Relaxed surfaces of Cu7Ge (Pmmn)

Miller indices refer to the conventional cell with roughly a = 4.2 Å, b = 5.1 Å, c = 8.9 Å. A slab's termination, or an adsorbate's site, needn't be the most stable one. Unless it was free, the lattice is the bulk crystal's, which may come from another functional.

A (001) slab (28 Cu and 4 Ge atoms), relaxed in r2SCAN:
32
Lattice="4.1753 0 0 0 5.1448 0 0 0 30.3096" pbc="T T F"
Ge 1.044 3.859 7.108
Cu 1.044 1.286 7.219
Cu 3.131 2.581 7.765
Cu 3.131 5.136 7.765
Cu 1.044 2.579 9.326
Cu 1.044 5.138 9.326
Cu 3.131 1.286 9.971
Cu 3.131 3.859 9.978
Cu 1.044 1.286 11.453
Cu 1.044 3.859 11.469
Cu 3.131 2.593 12.142
Cu 3.131 5.125 12.142
Cu 1.044 2.582 13.65
Cu 1.044 5.135 13.65
Ge 3.131 1.286 14.318
Cu 3.131 3.859 14.389
Cu 1.044 1.286 15.921
Ge 1.044 3.859 15.992
Cu 3.131 0.01 16.66
Cu 3.131 2.563 16.66
Cu 1.044 0.02 18.168
Cu 1.044 2.552 18.168
Cu 3.131 1.286 18.841
Cu 3.131 3.859 18.857
Cu 1.044 1.286 20.332
Cu 1.044 3.859 20.339
Cu 3.131 0.007 20.983
Cu 3.131 2.565 20.983
Cu 1.044 0.009 22.544
Cu 1.044 2.564 22.544
Cu 3.131 3.859 23.09
Ge 3.131 1.286 23.202
